Relaxed structures from a DFT study of the aqueous equilibrium [Ru(H2O)6]³⁺ + C7H6N2 ⇌ [Ru(C7H6N2)(H2O)5]³⁺ + H2O; ligand, in any protonation state: benzimidazole

They can include metastable forms and fragments. Learned potentials proposed many of the starting structures.

A dissolved species (7 C, 16 H, 2 N, 5 O and 1 Ru atoms, charge +3, doublet), relaxed in B3LYP-D4 in a continuum of water:
31
pbc="F F F"
Ru -1.619 0.069 0.281
C 2.603 0.23 0.419
C 3.864 0.012 -0.137
C 3.893 -0.552 -1.412
C 2.705 -0.879 -2.1
C 1.448 -0.658 -1.539
C 1.409 -0.1 -0.256
N 0.343 0.26 0.579
C 0.877 0.782 1.691
N 2.21 0.774 1.635
H 4.776 0.275 0.402
H 4.857 -0.741 -1.891
H 2.772 -1.314 -3.099
H 0.535 -0.91 -2.077
H 0.309 1.158 2.539
O -1.911 1.92 1.216
O -1.416 0.952 -1.553
O -1.377 -1.79 -0.644
O -3.676 -0.129 -0.019
O -1.837 -0.809 2.121
H -2.065 -1.756 2.123
H -0.74 -2.386 -0.212
H -1.482 0.365 -2.329
H -1.603 2.687 0.701
H -4.263 0.553 0.353
H 2.826 1.117 2.373
H -2.838 2.112 1.446
H -2.436 -0.365 2.748
H -1.973 1.732 -1.726
H -2.207 -2.297 -0.71
H -3.986 -0.313 -0.923

A dissolved species (7 C, 16 H, 2 N, 5 O and 1 Ru atoms, charge +3, doublet), relaxed in B3LYP-D4 in a continuum of water:
31
pbc="F F F"
Ru -1.264 0.037 1.037
C 2.16 -0.875 -1.267
C 3.086 -0.587 -2.27
C 2.905 0.613 -2.957
C 1.836 1.482 -2.651
C 0.913 1.188 -1.647
C 1.092 -0.011 -0.947
N 0.362 -0.611 0.087
C 0.965 -1.776 0.365
N 2.034 -1.963 -0.411
H 3.904 -1.27 -2.502
H 3.603 0.885 -3.751
H 1.727 2.411 -3.216
H 0.092 1.863 -1.415
H 0.639 -2.48 1.127
O -0.373 -0.356 2.844
O -3 0.671 2.005
O -2.008 -1.92 1.07
O -2.154 0.422 -0.768
O -0.527 1.99 1.057
H 2.646 -2.777 -0.372
H -0.789 -1.044 3.394
H -0.206 0.412 3.42
H -3.129 1.624 2.154
H -3.258 0.214 2.826
H -2.224 -2.287 0.194
H -2.816 -2.022 1.604
H -3.021 0.006 -0.925
H -2.229 1.358 -1.029
H 0.222 2.133 1.664
H -1.186 2.671 1.282

A dissolved species (7 C, 16 H, 2 N, 5 O and 1 Ru atoms, charge +3, doublet), relaxed in B3LYP-D4 in a continuum of water:
31
pbc="F F F"
Ru 1.548 0.505 -0.119
C -2.29 -0.782 1.093
C -3.588 -1.219 0.824
C -3.936 -1.345 -0.52
C -3.017 -1.047 -1.548
C -1.721 -0.61 -1.274
C -1.366 -0.474 0.073
N -0.172 -0.082 0.694
C -0.378 -0.156 2.016
N -1.619 -0.561 2.289
H -4.287 -1.452 1.629
H -4.941 -1.683 -0.783
H -3.329 -1.162 -2.589
H -1.018 -0.381 -2.072
H 0.361 0.088 2.777
O 0.532 1.598 -1.576
O 3.37 1.079 -0.959
O 1.594 2.133 1.133
O 1.516 -1.128 -1.359
O 2.6 -0.546 1.354
H -1.998 -0.684 3.228
H 0.187 2.458 -1.276
H 1.051 1.783 -2.379
H 4.028 1.502 -0.378
H 3.354 1.586 -1.79
H 1.568 3.01 0.71
H 2.316 2.151 1.788
H 2.307 -1.697 -1.345
H 1.292 -0.966 -2.292
H 3.563 -0.407 1.319
H 2.472 -1.511 1.331

A dissolved species (7 C, 16 H, 2 N, 5 O and 1 Ru atoms, charge +3, doublet), relaxed in B3LYP-D4 in a continuum of water:
31
pbc="F F F"
Ru -0.526 0.392 1.482
C 1.265 -1.351 -1.922
C 1.581 -1.364 -3.281
C 1.111 -0.293 -4.04
C 0.354 0.744 -3.456
C 0.04 0.751 -2.098
C 0.511 -0.319 -1.327
N 0.388 -0.622 0.036
C 1.035 -1.778 0.237
N 1.566 -2.238 -0.896
H 2.167 -2.174 -3.72
H 1.333 -0.256 -5.109
H 0.003 1.565 -4.086
H -0.548 1.556 -1.661
H 1.124 -2.283 1.197
O -1.346 -1.377 2.196
O 1.095 0.083 2.738
O -2.158 0.683 0.244
O -1.471 1.452 3.009
O 0.329 2.155 0.809
H 2.103 -3.101 -0.978
H -1.325 -1.476 3.165
H -2.265 -1.55 1.923
H 0.917 -0.472 3.518
H 1.518 0.895 3.071
H -2.999 0.322 0.579
H -2.337 1.606 -0.011
H -1.765 0.951 3.79
H -2.197 2.05 2.759
H 0.757 2.687 1.504
H -0.263 2.761 0.329

A dissolved species (7 C, 16 H, 2 N, 5 O and 1 Ru atoms, charge +3, doublet), relaxed in B3LYP-D4 in a continuum of water:
31
pbc="F F F"
Ru 0.771 -1.435 -0.221
C -0.512 2.43 0.915
C -1.423 3.487 0.884
C -2.556 3.308 0.091
C -2.762 2.121 -0.643
C -1.848 1.068 -0.608
C -0.711 1.236 0.191
N 0.391 0.407 0.439
C 1.206 1.078 1.264
N 0.702 2.274 1.571
H -1.251 4.403 1.451
H -3.299 4.107 0.032
H -3.661 2.023 -1.256
H -2.012 0.155 -1.179
H 2.152 0.703 1.648
O 0.343 -0.839 -2.13
O -1.228 -2.031 -0.021
O 1.184 -3.369 -0.89
O 2.783 -0.906 -0.435
O 1.21 -2.043 1.689
H 1.147 2.952 2.19
H -0.494 -1.164 -2.509
H 1.04 -0.977 -2.797
H -1.326 -2.997 0.064
H -1.703 -1.653 0.741
H 0.669 -3.714 -1.64
H 2.113 -3.619 -1.04
H 2.963 -0.298 -1.174
H 3.382 -1.663 -0.564
H 2.122 -2.343 1.855
H 0.61 -2.702 2.082

A dissolved species (7 C, 16 H, 2 N, 5 O and 1 Ru atoms, charge +3, doublet), relaxed in B3LYP-D4 in a continuum of water:
31
pbc="F F F"
Ru 0.028 0.016 -1.632
C -0.004 0.892 2.501
C -0.069 0.514 3.843
C -0.184 -0.851 4.1
C -0.233 -1.795 3.052
C -0.166 -1.411 1.713
C -0.046 -0.043 1.446
N 0.029 0.677 0.245
C 0.109 1.974 0.573
N 0.098 2.139 1.896
H -0.035 1.255 4.643
H -0.241 -1.198 5.134
H -0.326 -2.855 3.296
H -0.202 -2.145 0.91
H 0.182 2.793 -0.14
O 1.646 1.206 -2.064
O -0.031 -0.661 -3.604
O -1.6 -1.162 -1.211
O -1.188 1.625 -2.191
O 1.273 -1.574 -1.115
H 0.154 3.04 2.371
H 2.465 0.748 -2.324
H 1.495 1.916 -2.715
H 0.247 -0.049 -4.309
H 0.352 -1.532 -3.81
H -1.436 -2.119 -1.132
H -2.372 -1.049 -1.794
H -1.338 1.687 -3.151
H -2.074 1.621 -1.785
H 1.257 -2.319 -1.742
H 2.211 -1.338 -1.004

A dissolved species with 12 outer waters (7 C, 40 H, 2 N, 17 O and 1 Ru atoms, charge +3, doublet), relaxed in B3LYP-D4 in a continuum of water:
67
pbc="F F F"
Ru 0.082 0.247 -0.465
C 4.278 0.792 -0.162
C 5.565 0.762 -0.704
C 5.672 0.37 -2.038
C 4.534 0.023 -2.797
C 3.251 0.056 -2.253
C 3.134 0.447 -0.913
N 2.025 0.578 -0.074
C 2.489 0.986 1.112
N 3.818 1.121 1.105
H 6.439 1.031 -0.109
H 6.659 0.33 -2.506
H 4.662 -0.279 -3.839
H 2.376 -0.216 -2.84
H 1.869 1.181 1.985
O -0.339 2.061 0.483
O 0.255 1.242 -2.252
O 0.572 -1.544 -1.427
O -1.942 -0.034 -0.88
O -0.128 -0.73 1.339
H -0.681 -1.561 1.308
H 1.359 -1.979 -0.994
H -0.059 0.723 -3.058
H -0.771 2.718 -0.116
H -2.553 -0.297 -0.133
H 4.397 1.424 1.915
H -0.852 1.951 1.323
H -0.546 -0.135 2.019
H -0.213 2.115 -2.236
H -0.137 -2.241 -1.402
H -2.151 -0.639 -1.649
O -3.94 0.733 3.126
H -4.215 0.273 3.962
H -4.52 1.505 3.04
O -0.617 -0.128 -4.305
H 0.083 -0.68 -4.687
H -1.261 -0.761 -3.906
O -2.432 -1.659 -2.918
H -2.149 -2.491 -2.469
H -3.351 -1.786 -3.197
O -3.667 -0.859 0.964
H -4.533 -1.042 0.57
H -3.836 -0.277 1.751
O -1.293 -3.491 -1.318
H -0.981 -4.398 -1.453
H -1.54 -3.409 -0.363
O -1.296 1.177 2.813
H -2.264 1.058 2.999
H -0.9 1.529 3.624
O -1.18 3.451 -1.653
H -2.117 3.17 -1.813
H -1.111 4.387 -1.895
O 5.45 1.945 3.226
H 5.231 2.822 3.58
H 5.435 1.359 4
O -1.814 -2.794 1.239
H -1.899 -3.386 2.001
H -2.617 -2.213 1.235
O -3.509 2.129 -1.915
H -3.035 1.366 -1.524
H -4.203 2.348 -1.275
O 2.632 -2.763 -0.229
H 2.512 -2.734 0.734
H 3.45 -2.265 -0.387
O -4.672 -0.543 5.406
H -3.944 -0.621 6.043
H -4.96 -1.458 5.253
